Relaxed surfaces of GaCSiN (P3m1)

Miller indices refer to the conventional cell with roughly a = 3.1 Å, c = 5.1 Å. A slab's termination, or an adsorbate's site, needn't be the most stable one. Unless it was free, the lattice is the bulk crystal's, which may come from another functional.

A (10-10) slab (6 C, 6 Ga, 6 N and 6 Si atoms), relaxed in r2SCAN with the first 8 atoms held:
24
Lattice="3.1163 0 0 0 5.118 0 0 0 28.3336" pbc="T T F"
C 1.558 2.004 12.368
Ga 1.558 5.117 12.368
Si 0 2.572 13.267
N 0 4.36 13.267
C 0 2.004 15.066
Ga 0 5.117 15.066
Si 1.558 2.572 15.966
N 1.558 4.36 15.966
Ga 1.558 0.054 7.102
C 1.558 1.93 7.077
Si 0 2.513 7.808
N 0 4.309 7.824
Ga 0 0.005 9.662
C 0 2.007 9.689
Si 1.558 2.568 10.553
N 1.558 4.36 10.569
C 1.558 1.992 17.777
Ga 1.558 5.099 17.773
Si 0 2.59 18.626
N 0 4.358 18.692
C 0 1.955 20.484
Ga 0 5.092 20.579
Si 1.558 2.692 21.086
N 1.558 4.33 21.335

A (11-20) slab (7 C, 7 Ga, 7 N and 7 Si atoms), relaxed in r2SCAN:
28
Lattice="5.118 0 0 0 5.3976 0 0 0 23.2889" pbc="T T F"
C 1.953 0.904 6.988
N 4.298 4.515 6.987
Ga 0.082 0.755 7.08
Si 2.661 4.709 7.248
Si 2.562 1.796 8.48
N 4.349 1.79 8.491
C 1.978 3.578 8.53
Ga 5.1 3.571 8.463
Ga 0 0.89 10.082
C 2.011 0.907 10.086
Si 2.573 4.504 10.106
N 4.358 4.481 10.077
Si 2.574 1.793 11.644
N 4.363 1.79 11.644
C 1.999 3.591 11.644
Ga 5.111 3.593 11.644
Ga 0 0.89 13.207
C 2.011 0.907 13.202
Si 2.573 4.504 13.183
N 4.358 4.481 13.212
Si 2.562 1.796 14.809
N 4.349 1.79 14.798
C 1.978 3.578 14.759
Ga 5.1 3.571 14.826
Si 2.661 4.709 16.041
Ga 0.082 0.755 16.209
C 1.953 0.904 16.301
N 4.298 4.515 16.302

A (01-11) slab (7 C, 7 Ga, 7 N and 7 Si atoms), relaxed in r2SCAN with the first 14 atoms held:
28
Lattice="3.1163 0 0 -1.5582 5.786 0 0 0 30.246" pbc="T T F"
Si 0 5.632 11.34
Ga 1.558 2.936 11.744
N 0 2.686 12.893
C 1.558 0.183 13.197
Si 0 1.105 13.727
Ga 0 4.195 14.132
N 1.558 3.945 15.281
C 0 1.441 15.584
Si 1.558 2.364 16.114
Ga 1.558 5.454 16.519
N 0 5.204 17.668
C 1.558 2.7 17.971
Si 0 3.623 18.502
Ga 1.558 0.927 18.906
Ga 0 5.063 7.136
N 0 0.031 8.074
C 0 3.475 8.507
Si 1.558 4.294 9.075
Ga 0 1.615 9.214
N 1.558 1.408 10.439
C 1.558 4.713 10.869
N 0 0.689 20.043
C 0 3.955 20.348
Si 1.558 4.875 20.836
Ga 0 2.253 21.41
N 1.558 1.885 22.443
C 1.558 5.223 22.696
Si 1.558 0.281 22.885

A (20-21) slab (16 C, 16 Ga, 16 N and 16 Si atoms), relaxed in r2SCAN with the first 24 atoms held:
64
Lattice="6.2326 0 0 1.5582 10.5859 0 0 0 24.3785" pbc="T T F"
Si 1.558 6.29 10.429
Si 4.674 6.29 10.429
C 1.558 0.332 10.719
C 4.674 0.332 10.719
N 1.558 8.018 10.884
N 4.674 8.018 10.884
Ga 1.558 3.342 11.512
Ga 4.674 3.342 11.512
Si 3.116 0.653 11.734
Si 6.233 0.653 11.734
C 1.558 5.281 12.024
C 4.674 5.281 12.024
N 3.116 2.381 12.189
N 6.233 2.381 12.189
Ga 1.558 8.291 12.817
Ga 4.674 8.291 12.817
Si 3.116 5.602 13.038
Si 6.233 5.602 13.038
C 1.558 10.23 13.328
C 4.674 10.23 13.328
N 3.116 7.33 13.494
N 6.233 7.33 13.494
Ga 3.116 2.654 14.122
Ga 6.233 2.654 14.122
N 6.233 2.507 7.371
Ga 1.554 9.851 7.48
Si 3.053 6.976 7.729
Si 6.298 6.954 7.756
Ga 4.677 9.736 7.806
C 6.233 1.384 8.032
C 3.118 0.988 8.142
N 3.082 8.734 8.2
N 6.264 8.722 8.206
Ga 6.233 3.932 8.775
Si 1.664 1.364 9.13
Si 4.57 1.366 9.131
Ga 3.115 4.078 9.099
C 6.235 5.924 9.37
C 3.114 6.006 9.389
N 1.596 3.079 9.589
N 4.637 3.082 9.588
Ga 3.106 8.978 10.197
Ga 6.242 8.979 10.2
Si 3.111 10.57 14.305
Si 6.238 10.574 14.304
C 6.232 4.589 14.505
C 3.117 4.539 14.711
N 1.552 1.67 14.813
N 4.68 1.673 14.813
Ga 6.242 7.493 15.549
Si 1.473 4.944 15.628
Si 4.76 4.952 15.629
Ga 3.108 7.454 15.551
C 3.097 9.489 15.936
C 6.255 9.506 15.937
N 1.548 6.583 16.091
N 4.685 6.598 16.084
Si 4.673 10.078 16.623
Si 1.563 10.165 16.752
Ga 1.508 1.897 16.854
Ga 4.71 1.907 16.852
C 0.676 3.657 16.91
C 5.552 3.662 16.91
N 3.113 0.988 17.356
